Relaxed structures: In0.375Ga0.625As0.5Sb0.5/AlSb on GaSb(001)

Each layer is strained to the substrate's lattice, and an alloy is one quasirandom cell.

A superlattice of the two layers (Al24As12Ga13In11Sb36), relaxed in r2SCAN:
96
Lattice="8.6394 0 0 0 8.6394 0 0 0 36.5286" pbc="T T T"
In 4.375 4.326 0.656
Ga 8.583 4.372 0.702
Ga 4.313 8.593 0.685
In 0.03 8.589 0.766
As 6.559 4.348 2.109
As 6.351 8.61 2.074
As 2.311 8.509 2.172
Sb 2.092 4.427 2.266
In 6.443 2.146 3.549
In 6.394 6.498 3.647
In 2.205 2.013 3.685
Ga 2.293 6.614 3.771
Sb 0.07 6.616 5.213
Sb 8.595 2.004 5.28
As 4.286 6.522 5.266
Sb 4.367 2.163 5.389
Ga 4.312 4.48 6.692
In 0.019 4.324 6.78
Ga 4.402 8.524 6.786
Ga 8.516 8.607 6.9
Sb 6.354 4.348 8.33
Sb 2.163 8.607 8.265
As 6.439 8.581 8.261
Sb 2.297 4.347 8.359
Ga 6.351 2.016 9.674
Ga 2.3 2.123 9.771
Ga 6.452 6.59 9.752
Ga 2.177 6.509 9.852
Sb 8.625 2.216 11.112
As 8.603 6.443 11.08
As 4.347 6.613 11.118
As 4.345 2 11.157
In 4.408 4.328 12.463
Ga 8.542 4.46 12.541
Ga 4.322 8.592 12.599
In 0.022 8.525 12.683
Sb 2.096 4.442 14.03
As 6.547 4.374 13.979
As 6.359 8.608 14.002
As 2.301 8.504 14.076
In 6.477 2.173 15.429
In 2.17 2.069 15.503
In 6.378 6.49 15.563
Ga 2.287 6.56 15.617
Sb 0.088 6.523 17.105
As 4.245 6.489 17.149
Sb 8.622 2.134 17.193
Sb 4.343 2.183 17.202
Al 0.021 4.353 18.631
Al 4.294 4.455 18.587
Al 4.317 8.535 18.578
Al 8.635 8.621 18.704
Sb 6.465 4.371 20.136
Sb 2.172 4.348 20.182
Sb 2.19 8.63 20.183
Sb 6.442 8.605 20.181
Al 2.182 2.169 21.702
Al 6.455 2.179 21.664
Al 2.159 6.488 21.743
Al 6.477 6.475 21.748
Sb 8.628 2.167 23.215
Sb 4.329 2.169 23.259
Sb -0.001 6.484 23.279
Sb 4.317 6.479 23.284
Al 4.322 0.009 24.808
Al 8.634 0.02 24.794
Al 4.319 4.318 24.814
Al 8.636 4.309 24.797
Sb 2.154 0.007 26.345
Sb 2.156 4.317 26.346
Sb 6.482 0.005 26.35
Sb 6.48 4.319 26.351
Al 2.158 2.163 27.891
Al 6.477 2.161 27.894
Al 2.158 6.48 27.89
Al 6.478 6.481 27.894
Sb 0 2.171 29.43
Sb 4.316 2.153 29.435
Sb 4.318 6.485 29.446
Sb 8.638 6.467 29.438
Al 0.003 0.004 30.952
Al 4.312 0.007 31
Al 4.323 4.31 30.975
Al 8.633 4.313 30.999
Sb 2.13 0.007 32.529
Sb 6.504 0.016 32.508
Sb 2.171 4.307 32.526
Sb 6.465 4.297 32.544
Al 6.48 6.494 34.034
Al 6.494 2.137 34.111
Al 2.141 2.16 34.093
Al 2.151 6.473 34.055
Sb 4.307 2.047 35.61
Sb 8.626 6.408 35.576
Sb 4.325 6.559 35.552
Sb 0.009 2.234 35.678
